Relaxed surfaces of TcAs4 (Cc)

Miller indices refer to the conventional cell with roughly a = 5.6 Å, b = 11.5 Å, c = 12.7 Å, beta = 111.9°. A slab's termination, or an adsorbate's site, needn't be the most stable one. Unless it was free, the lattice is the bulk crystal's, which may come from another functional.

A (001) slab (16 As and 4 Tc atoms), relaxed in r2SCAN with the first 10 atoms held:
20
Lattice="5.6406 0 0 2.8203 5.7967 0 0 0 24.5325" pbc="T T F"
As 4.546 3.522 10.389
As 7.263 5.761 10.38
Tc 6.151 1.703 10.625
As 2.248 3.466 11.139
As 4.985 5.749 11.377
As 5.903 1.513 13.156
As 2.998 3.812 13.467
Tc 4.715 5.513 13.952
As 3.617 1.47 14.067
As 6.354 3.722 14.231
As 6.379 4.336 7.243
As 3.516 1.967 7.445
As 4.069 4.335 8.069
Tc 5.106 0.328 8.168
As 1.189 2.098 8.239
As 1.216 0.103 16.31
As 3.996 2.308 16.45
Tc 5.745 4.108 16.439
As 7.352 5.76 17.113
As 1.691 2.329 17.294

A (010) slab (32 As and 8 Tc atoms), relaxed in r2SCAN:
40
Lattice="5.6406 0 0 0.8215 11.8715 0 0 0 27.2803" pbc="T T F"
As 5.68 3.521 7.802
As 1.884 5.081 7.837
As 1.229 7.426 8.336
As 1.011 1.472 8.982
As 4.681 6.802 9.007
Tc 3.801 4.585 9.116
As 3.231 2.203 9.544
As 2.903 9.861 10.328
Tc 2.814 7.206 10.425
As 5.455 3.802 10.859
As 2.119 4.898 10.912
As 5.013 10.874 10.944
Tc 5.024 1.264 11.035
As 4.465 7.182 12.2
As 1.138 8.081 12.189
Tc 1.32 10.603 12.368
As 1.094 1.052 12.809
As 3.399 1.833 12.762
As 5.028 4.897 13.032
As 2.713 4.156 13.195
As 3.124 10.092 14.086
As 5.439 10.833 14.248
As 1.504 6.988 14.471
As 3.81 7.769 14.518
Tc 0.909 4.668 14.913
As 4.055 1.246 15.08
As 0.727 2.145 15.092
Tc 5.434 7.2 16.246
As 4.603 4.939 16.336
As 5.866 9.738 16.421
As 2.53 10.834 16.368
Tc 2.403 1.27 16.856
As 2.493 3.925 16.953
As 3.642 8.139 17.736
Tc 4.212 10.521 18.164
As 4.27 0.866 18.274
As 1.422 7.408 18.298
As 0.818 1.491 18.944
As 2.294 11.017 19.444
As 6.091 9.457 19.478

A (11-1) slab (48 As and 12 Tc atoms), relaxed in r2SCAN with the first 23 atoms held:
60
Lattice="6.4464 0 0 0.3594 11.8944 0 0 0 29.1312" pbc="T T F"
As 3.76 7.899 11.786
As 4.601 1.921 12.282
As 3.12 10.19 12.453
As 0.492 1.135 12.676
As 2.207 4.821 12.821
As 4.584 4.193 13.251
As 0.509 8.045 13.262
Tc 0.84 10.624 13.282
As 2.704 7.024 13.779
As 4.956 10.69 14.069
As 3.646 1.043 14.323
As 1.246 3.782 14.835
Tc 1.308 1.237 14.983
As 5.948 6.923 15.239
Tc 5.362 4.535 15.565
As 1.733 10.762 15.552
As 5.456 1.943 15.751
Tc 3.638 7.12 16.027
As 3.917 9.654 16.045
As 3.035 4.77 16.271
As 1.292 7.584 16.849
As 2.133 1.606 17.345
As 0.653 9.874 17.515
As 0.577 2.331 7.163
As 5.462 9.91 7.481
As 4.838 5.191 7.647
As 2.75 1.213 7.746
As 0.746 4.642 8.096
As 2.86 8.311 8.208
Tc 3.318 10.79 8.405
As 5.138 7.569 8.677
As 0.873 10.881 8.898
As 6.115 1.343 9.189
As 3.731 4.168 9.66
Tc 3.783 1.58 9.884
As 1.935 7.242 10.209
Tc 1.366 4.876 10.515
As 4.263 11.093 10.518
As 1.46 2.266 10.669
Tc 6.075 7.439 10.979
As 6.423 9.948 10.998
As 5.479 5.073 11.167
As 4.457 0.783 17.749
As 6.16 4.458 17.898
As 2.121 3.889 18.321
As 4.473 7.762 18.287
Tc 4.831 10.278 18.322
As 6.635 6.677 18.822
As 2.509 10.381 19.148
As 1.181 0.754 19.47
Tc 5.21 0.814 20
As 5.301 3.439 20.088
As 3.6 6.732 20.365
Tc 2.92 4.35 20.483
As 5.733 10.16 20.615
As 3.169 1.885 20.736
Tc 1.192 6.834 20.905
As 1.564 9.38 21.126
As 0.709 4.513 21.496
As 5.47 7.707 21.769

A (13-2) slab (64 As and 16 Tc atoms), relaxed in r2SCAN with the first 40 atoms held:
80
Lattice="10.2562 0 0 -4.9251 12.4206 0 0 0 25.2697" pbc="T T F"
As 8.462 4.284 10.267
As 6.204 7.339 10.294
As -0.384 7.431 10.549
As 1.891 4.439 10.569
As 4.61 10.626 10.644
As 3.949 1.152 10.774
Tc 4.246 3.571 10.834
As -2.097 10.301 10.895
As 7.48 0.904 11.023
Tc 1.98 7.003 10.994
Tc 0.333 9.67 11.195
As 6.597 3.171 11.332
As 4.343 6.077 11.294
Tc 9.892 0.655 11.442
As 0.018 3.105 11.516
As -2.218 6.3 11.63
As 2.724 9.298 11.572
As 2.013 0.064 11.712
As 6.231 9.215 11.873
As 0.645 12.084 11.956
As 3.809 3.346 13.314
As 1.55 6.401 13.341
As 7.493 3.502 13.616
As 5.219 6.494 13.596
As -0.043 9.689 13.691
As 9.552 0.214 13.821
Tc -0.408 2.633 13.881
As 3.506 9.363 13.942
Tc 7.583 6.065 14.041
As -2.099 12.387 14.07
Tc 5.936 8.733 14.242
As -0.311 5.14 14.341
As 1.944 2.234 14.379
Tc 0.313 12.138 14.489
As 5.621 2.167 14.563
As -1.929 8.36 14.619
As 3.385 5.362 14.677
As 2.691 11.547 14.759
As 1.578 8.278 14.92
As -4.008 11.147 15.003
As 2.78 5.222 7.131
As 0.589 8.309 7.167
As 8.547 2.167 7.533
As -0.95 11.627 7.617
As 6.616 5.483 7.734
As 2.6 11.302 7.7
As 4.254 8.415 7.786
As 1.911 1.793 7.867
Tc -1.458 4.548 7.993
Tc 6.558 7.991 8.081
As 1 4.048 8.248
As -1.246 7.082 8.203
Tc 4.953 10.596 8.307
As 4.602 4.034 8.396
Tc 4.207 1.555 8.503
As 2.311 7.168 8.546
As -2.89 10.331 8.514
As 6.702 1.016 8.589
As -0.087 0.688 8.772
As 0.689 10.191 8.78
As -0.847 2.35 16.399
As 7.186 5.44 16.455
As 0.548 5.528 16.664
Tc 5.272 1.669 16.794
As 2.809 2.544 16.77
As 5.651 8.766 16.836
As -0.007 11.672 16.917
Tc 2.951 5.205 16.968
As -1.167 8.455 17.07
As 5.153 4.106 17.244
Tc 1.36 7.775 17.164
As 3.514 11.428 17.166
Tc -4.268 11.215 17.344
As 7.507 1.293 17.546
As 3.679 7.407 17.545
As 0.927 1.206 17.734
As -1.253 4.334 17.775
As -1.984 10.653 17.899
As 1.628 10.143 18.047
As 7.215 7.286 18.072
